Relaxed structures from a DFT study of the Σ85 (13 1 0)[001] symmetric tilt grain boundary in bcc W

They can include metastable forms and reference structures, such as a clean host or a free molecule. Learned potentials proposed many of the starting structures, and made any amorphous part.

One form of the boundary (W142), relaxed in r2SCAN:
142
Lattice="3.169 0 0 -1.5845 20.6593 0 0 0 34.8083" pbc="T T T"
W 0.792 12.008 0.155
W 0.792 8.853 0.603
W 0.792 5.726 0.952
W 0.792 2.585 1.111
W -0.792 20.076 1.18
W -0.792 16.895 1.277
W -0.792 13.707 1.507
W -0.792 10.522 1.973
W 2.377 7.398 2.418
W 2.377 1.13 2.736
W 2.377 4.294 2.664
W 0.792 18.612 2.787
W 0.792 15.425 2.912
W 0.792 12.215 3.249
W 0.792 9.049 3.825
W 0.792 6.004 4.23
W 0.792 2.831 4.307
W -0.792 20.308 4.337
W -0.792 17.141 4.378
W -0.792 13.948 4.537
W -0.792 10.686 5.143
W 2.377 7.718 5.822
W 2.377 1.311 5.911
W 2.377 4.513 5.89
W 0.792 18.798 5.923
W 0.792 15.659 5.958
W 0.792 12.436 6.198
W 0.792 2.943 7.497
W 0.792 6.179 7.497
W 0.792 9.479 7.497
W -0.792 14.17 7.497
W -0.792 17.266 7.497
W -0.792 20.41 7.497
W 0.792 12.436 8.796
W 0.792 15.659 9.036
W 2.377 1.311 9.083
W 2.377 4.513 9.105
W 0.792 18.798 9.071
W 2.377 7.718 9.172
W -0.792 10.686 9.851
W -0.792 13.948 10.457
W -0.792 17.141 10.616
W 0.792 2.831 10.688
W -0.792 20.308 10.657
W 0.792 6.004 10.764
W 0.792 9.049 11.169
W 0.792 12.215 11.745
W 0.792 15.425 12.083
W 0.792 18.612 12.207
W 2.377 1.13 12.258
W 2.377 4.294 12.331
W 2.377 7.398 12.577
W -0.792 10.522 13.021
W -0.792 13.707 13.488
W -0.792 16.895 13.718
W -0.792 20.076 13.814
W 0.792 2.585 13.883
W 0.792 5.726 14.043
W 0.792 8.853 14.391
W 0.792 12.008 14.839
W 0.792 15.178 15.18
W 0.792 18.349 15.346
W 2.377 0.863 15.427
W 2.377 4.027 15.538
W 2.377 7.177 15.787
W -0.792 10.33 16.199
W -0.792 13.482 16.611
W -0.792 16.632 16.86
W -0.792 19.796 16.971
W 0.792 2.31 17.053
W 0.792 5.482 17.219
W 0.792 8.651 17.56
W 0.792 11.807 18.007
W 0.792 14.933 18.356
W 0.792 18.074 18.516
W 2.377 0.584 18.584
W 2.377 3.764 18.681
W 2.377 6.952 18.911
W 2.377 10.137 19.377
W -0.792 13.261 19.822
W -0.792 16.365 20.068
W -0.792 19.53 20.14
W 0.792 2.047 20.191
W 0.792 5.235 20.316
W 0.792 8.445 20.653
W 0.792 11.61 21.229
W 0.792 14.655 21.634
W 2.377 0.351 21.742
W 0.792 17.829 21.711
W 2.377 3.518 21.782
W 2.377 6.711 21.941
W 2.377 9.973 22.547
W -0.792 12.941 23.226
W 0.792 1.861 23.327
W -0.792 16.146 23.294
W -0.792 19.348 23.316
W 0.792 5 23.362
W 0.792 8.223 23.602
W 2.377 0.249 24.901
W 2.377 3.393 24.901
W 2.377 6.489 24.901
W 0.792 11.18 24.901
W 0.792 14.48 24.901
W 0.792 17.717 24.901
W 0.792 8.223 26.2
W 0.792 5 26.44
W 0.792 1.861 26.475
W -0.792 16.146 26.509
W -0.792 19.348 26.487
W -0.792 12.941 26.576
W 2.377 9.973 27.256
W 2.377 6.711 27.862
W 2.377 3.518 28.021
W 2.377 0.351 28.061
W 0.792 17.829 28.092
W 0.792 14.655 28.168
W 0.792 11.61 28.574
W 0.792 8.445 29.149
W 0.792 5.235 29.487
W 0.792 2.047 29.611
W -0.792 16.365 29.735
W -0.792 19.53 29.663
W -0.792 13.261 29.981
W 2.377 10.137 30.425
W 2.377 6.952 30.892
W 2.377 3.764 31.122
W 2.377 0.584 31.219
W 0.792 18.074 31.287
W 0.792 14.933 31.447
W 0.792 11.807 31.795
W 0.792 8.651 32.243
W 0.792 5.482 32.584
W 0.792 2.31 32.75
W -0.792 19.796 32.832
W -0.792 16.632 32.943
W -0.792 13.482 33.192
W -0.792 10.33 33.603
W 2.377 7.177 34.015
W 2.377 4.027 34.264
W 2.377 0.863 34.375
W 0.792 18.349 34.457
W 0.792 15.178 34.623

One form of the boundary (W136), relaxed in r2SCAN:
136
Lattice="3.169 0 0 -1.5845 20.6593 0 0 0 33.4026" pbc="T T T"
W 1.584 6.343 0.218
W 1.584 3.199 0.529
W 1.584 0.124 0.817
W 0 17.703 1.035
W 0 14.556 1.216
W 0 11.334 1.385
W 0 8.077 1.595
W 0 4.875 1.966
W 0 1.778 2.334
W 1.584 19.382 2.59
W 1.584 16.253 2.722
W 1.584 13.069 2.844
W 1.584 9.833 2.989
W 1.584 6.579 3.285
W 1.584 3.419 3.785
W 1.584 0.41 4.188
W 0 17.933 4.28
W 0 11.574 4.428
W 0 14.765 4.356
W 0 8.335 4.58
W 0 5.052 5.135
W 0 2.115 5.813
W 1.584 13.243 5.947
W 1.584 16.421 5.914
W 1.584 19.6 5.877
W 1.584 10.072 5.988
W 1.584 6.8 6.217
W 1.584 0.592 7.509
W 1.584 3.879 7.509
W 0 8.562 7.509
W 0 11.693 7.509
W 0 14.858 7.509
W 0 18.044 7.509
W 1.584 6.8 8.8
W 1.584 10.072 9.029
W 1.584 13.243 9.07
W 1.584 16.421 9.104
W 1.584 19.6 9.141
W 0 2.115 9.205
W 0 5.052 9.882
W 0 8.335 10.437
W 0 11.574 10.589
W 0 14.765 10.662
W 0 17.933 10.737
W 1.584 0.41 10.829
W 1.584 3.419 11.232
W 1.584 6.579 11.733
W 1.584 9.833 12.029
W 1.584 13.069 12.174
W 1.584 16.253 12.296
W 1.584 19.382 12.428
W 0 1.778 12.683
W 0 4.875 13.051
W 0 8.077 13.423
W 0 11.334 13.633
W 0 14.556 13.802
W 0 17.703 13.982
W 1.584 0.124 14.201
W 1.584 3.199 14.488
W 1.584 6.343 14.799
W 1.584 9.577 15.048
W 1.584 12.831 15.25
W 1.584 16.018 15.486
W 1.584 19.123 15.735
W 0 1.536 15.984
W 0 4.642 16.233
W 0 7.828 16.469
W 0 11.082 16.671
W 0 14.316 16.92
W 0 17.46 17.231
W 0 20.535 17.518
W 1.584 2.956 17.737
W 1.584 6.103 17.917
W 1.584 9.325 18.086
W 1.584 12.582 18.296
W 1.584 15.784 18.668
W 1.584 18.881 19.035
W 0 1.277 19.291
W 0 4.407 19.423
W 0 7.59 19.545
W 0 10.827 19.69
W 0 14.081 19.986
W 0 17.24 20.487
W 0 20.25 20.889
W 1.584 2.726 20.981
W 1.584 5.894 21.057
W 1.584 9.085 21.13
W 1.584 12.324 21.282
W 1.584 15.608 21.837
W 1.584 18.544 22.514
W 0 1.059 22.578
W 0 4.238 22.615
W 0 7.416 22.649
W 0 10.588 22.69
W 0 13.859 22.919
W 1.584 2.616 24.21
W 1.584 5.801 24.21
W 1.584 8.966 24.21
W 1.584 12.098 24.21
W 0 16.78 24.21
W 0 20.067 24.21
W 0 13.859 25.501
W 0 10.588 25.73
W 0 1.059 25.842
W 0 4.238 25.805
W 0 7.416 25.771
W 1.584 18.544 25.906
W 1.584 15.608 26.583
W 1.584 12.324 27.138
W 1.584 9.085 27.29
W 1.584 2.726 27.439
W 1.584 5.894 27.363
W 0 20.25 27.531
W 0 17.24 27.933
W 0 14.081 28.434
W 0 10.827 28.73
W 0 7.59 28.875
W 0 4.407 28.997
W 0 1.277 29.129
W 1.584 18.881 29.385
W 1.584 15.784 29.753
W 1.584 12.582 30.124
W 1.584 9.325 30.334
W 1.584 6.103 30.503
W 1.584 2.956 30.684
W 0 20.535 30.902
W 0 17.46 31.19
W 0 14.316 31.501
W 0 11.082 31.75
W 0 7.828 31.951
W 0 4.642 32.187
W 0 1.536 32.436
W 1.584 19.123 32.685
W 1.584 16.018 32.934
W 1.584 12.831 33.17
W 1.584 9.577 33.372

The cleaved cell (W142), relaxed in r2SCAN:
142
Lattice="3.169 0 0 -1.5845 20.6593 0 0 0 47.8083" pbc="T T F"
W 0.804 18.725 6.487
W 2.388 1.234 6.673
W -0.781 10.848 7.418
W -0.781 14.014 7.688
W -0.781 17.124 7.747
W -0.781 20.229 7.948
W 0.804 2.681 8.106
W 0.804 5.958 8.517
W 0.804 9.221 8.623
W 0.804 12.32 8.935
W 0.804 15.418 9.213
W 0.804 18.54 9.473
W 2.388 1.06 9.646
W 2.388 4.263 9.735
W 2.388 7.424 9.998
W -0.781 10.591 10.392
W -0.781 13.74 10.729
W -0.781 16.86 10.937
W -0.781 20.015 11.113
W 0.804 2.545 11.265
W 0.804 5.717 11.499
W 0.804 8.887 11.775
W 0.804 12.048 12.118
W 0.804 15.184 12.417
W 0.804 18.319 12.625
W 2.388 0.817 12.768
W 2.388 4.005 12.908
W 2.388 7.195 13.163
W -0.781 10.368 13.538
W -0.781 13.504 13.89
W -0.781 16.625 14.123
W -0.781 19.768 14.272
W 0.804 2.284 14.395
W 0.804 5.478 14.587
W 0.804 8.676 14.904
W 0.804 11.833 15.306
W 0.804 14.943 15.637
W 0.804 18.061 15.811
W 2.388 0.564 15.909
W 2.388 3.754 16.022
W 2.388 6.963 16.254
W 2.388 10.158 16.701
W -0.781 13.279 17.119
W -0.781 16.367 17.365
W 0.804 2.033 17.519
W -0.781 19.518 17.452
W 0.804 5.234 17.652
W 0.804 8.46 17.983
W 0.804 11.629 18.535
W 0.804 14.665 18.941
W 0.804 17.824 19.021
W 2.388 0.342 19.06
W 2.388 3.513 19.11
W 2.388 6.722 19.268
W 2.388 9.992 19.86
W -0.781 12.952 20.545
W 0.804 1.853 20.645
W -0.781 16.149 20.611
W -0.781 19.342 20.634
W 0.804 5.002 20.681
W 0.804 8.24 20.922
W 2.388 0.245 22.219
W 2.388 3.394 22.215
W 2.388 6.503 22.213
W 0.804 11.195 22.206
W 0.804 14.491 22.224
W 0.804 17.717 22.223
W 0.804 8.252 23.509
W 0.804 5.004 23.744
W 0.804 1.853 23.787
W -0.781 16.152 23.839
W -0.781 19.342 23.811
W -0.781 12.961 23.901
W 2.388 10.007 24.569
W 2.388 6.727 25.156
W 2.388 3.516 25.317
W 2.388 0.343 25.377
W 0.804 17.829 25.428
W 0.804 14.672 25.51
W 0.804 11.638 25.907
W 0.804 8.471 26.441
W 0.804 5.239 26.767
W 0.804 2.032 26.912
W -0.781 19.517 26.994
W -0.781 16.37 27.089
W -0.781 13.286 27.331
W 2.388 10.171 27.729
W 2.388 6.972 28.159
W 2.388 3.756 28.394
W 2.388 0.565 28.53
W 0.804 18.068 28.646
W 0.804 14.953 28.822
W 0.804 11.846 29.133
W 0.804 8.686 29.515
W 0.804 5.481 29.829
W 0.804 2.282 30.029
W -0.781 19.768 30.173
W -0.781 16.633 30.336
W -0.781 13.516 30.575
W -0.781 10.383 30.895
W 2.388 7.205 31.234
W 2.388 4.007 31.493
W 2.388 0.825 31.682
W 0.804 18.328 31.849
W 0.804 15.197 32.051
W 0.804 12.065 32.321
W 0.804 8.907 32.643
W 0.804 5.719 32.934
W 0.804 2.535 33.159
W -0.781 20.03 33.339
W -0.781 16.886 33.543
W -0.781 13.749 33.78
W -0.781 10.604 34.051
W 2.388 7.433 34.342
W 2.388 4.252 34.614
W 2.388 1.083 34.841
W 0.804 18.585 35.031
W 0.804 15.44 35.238
W 0.804 12.293 35.493
W 0.804 9.135 35.791
W 0.804 5.958 36.062
W 0.804 2.774 36.299
W -0.781 20.283 36.482
W -0.781 17.14 36.712
W -0.781 13.976 36.947
W -0.781 10.834 37.187
W 2.388 7.666 37.451
W 2.388 4.485 37.742
W 2.388 1.322 38.035
W 0.804 18.842 38.223
W 0.804 15.675 38.391
W 0.804 12.52 38.676
W 0.804 9.383 38.966
W 0.804 6.228 39.219
W 0.804 3.103 39.47
W -0.781 20.509 39.496
W -0.781 17.325 39.869
W -0.781 14.239 40.092
W -0.781 11.091 40.205
W 2.388 7.899 40.471
W 2.388 4.721 40.706
W 0.804 15.877 41.321

The cleaved cell (W142), relaxed in r2SCAN:
142
Lattice="3.169 0 0 -1.5845 20.6593 0 0 0 47.8083" pbc="T T F"
W -0.792 14.185 6.938
W -0.792 17.396 7.165
W -0.792 20.396 7.347
W 0.793 3.035 7.58
W 0.793 6.153 7.802
W 0.793 9.416 8.074
W 0.793 12.577 8.172
W 0.793 15.684 8.427
W 0.793 18.812 8.689
W 2.377 1.313 8.831
W 2.377 4.489 9.077
W 2.377 7.671 9.291
W -0.792 10.824 9.591
W -0.792 13.968 9.916
W -0.792 17.116 10.202
W -0.792 20.277 10.383
W 0.793 2.773 10.573
W 0.793 5.957 10.807
W 0.793 9.13 11.074
W 0.793 12.271 11.348
W 0.793 15.419 11.617
W 0.793 18.572 11.848
W 2.377 1.074 12.029
W 2.377 4.249 12.227
W 2.377 7.431 12.47
W -0.792 10.594 12.778
W -0.792 13.737 13.082
W -0.792 16.873 13.34
W -0.792 20.026 13.528
W 0.793 2.535 13.704
W 0.793 5.718 13.921
W 0.793 8.899 14.205
W 0.793 12.049 14.518
W 0.793 15.179 14.803
W 0.793 18.316 15.019
W 2.377 0.818 15.179
W 2.377 4.005 15.354
W 2.377 7.201 15.6
W -0.792 10.375 15.947
W -0.792 13.506 16.279
W -0.792 16.625 16.526
W -0.792 19.765 16.689
W 0.793 2.282 16.829
W 0.793 5.479 17.021
W 0.793 8.679 17.331
W 0.793 11.835 17.715
W 0.793 14.941 18.035
W 0.793 18.057 18.215
W 2.377 0.559 18.325
W 2.377 3.754 18.455
W 2.377 6.968 18.686
W 2.377 10.166 19.118
W -0.792 13.28 19.523
W -0.792 16.365 19.769
W 0.793 2.03 19.947
W -0.792 19.513 19.868
W 0.793 5.235 20.085
W 0.793 8.462 20.407
W 0.793 11.63 20.944
W 0.793 14.663 21.348
W 0.793 17.82 21.428
W 2.377 0.336 21.475
W 2.377 3.513 21.532
W 2.377 6.725 21.694
W 2.377 10.001 22.281
W -0.792 12.956 22.95
W -0.792 16.146 23.017
W -0.792 19.337 23.048
W 0.793 1.85 23.071
W 0.793 5.001 23.11
W 0.793 8.25 23.343
W 2.377 0.238 24.632
W 2.377 3.389 24.634
W 2.377 6.497 24.637
W 0.793 11.189 24.639
W 0.793 14.484 24.632
W 0.793 17.71 24.632
W 0.793 8.241 25.929
W 0.793 1.85 26.21
W 0.793 5 26.17
W -0.792 16.142 26.249
W -0.792 19.336 26.225
W -0.792 12.944 26.312
W 2.377 9.985 26.998
W 2.377 6.716 27.582
W 2.377 3.508 27.738
W 2.377 0.334 27.789
W 0.793 17.819 27.833
W 0.793 14.661 27.915
W 0.793 11.627 28.319
W 0.793 8.46 28.869
W 0.793 5.233 29.199
W 0.793 2.03 29.334
W -0.792 19.511 29.405
W -0.792 16.359 29.493
W -0.792 13.271 29.742
W 2.377 10.155 30.161
W 2.377 6.958 30.592
W 2.377 3.746 30.821
W 2.377 0.558 30.944
W 0.793 18.058 31.046
W 0.793 14.938 31.223
W 0.793 11.83 31.548
W 0.793 8.679 31.948
W 0.793 5.478 32.271
W 0.793 2.279 32.454
W -0.792 19.762 32.58
W -0.792 16.618 32.731
W -0.792 13.494 32.987
W -0.792 10.359 33.333
W 2.377 7.191 33.673
W 2.377 3.997 33.919
W 2.377 0.817 34.09
W 0.793 18.319 34.238
W 0.793 15.179 34.434
W 0.793 12.048 34.738
W 0.793 8.898 35.084
W 0.793 5.719 35.388
W 0.793 2.529 35.592
W -0.792 20.023 35.749
W -0.792 16.87 35.912
W -0.792 13.725 36.18
W -0.792 10.582 36.496
W 2.377 7.426 36.783
W 2.377 4.237 37.029
W 2.377 1.051 37.234
W 0.793 18.575 37.395
W 0.793 15.416 37.586
W 0.793 12.287 37.903
W 0.793 9.131 38.261
W 0.793 5.958 38.56
W 0.793 2.767 38.746
W -0.792 17.11 39.041
W -0.792 20.259 38.969
W -0.792 13.999 39.385
W -0.792 10.898 39.654
W 2.377 7.708 39.77
W 2.377 4.417 40.03
W 2.377 1.278 40.227
W 0.793 18.567 40.502
W 0.793 15.841 40.658
W 0.793 12.529 40.87
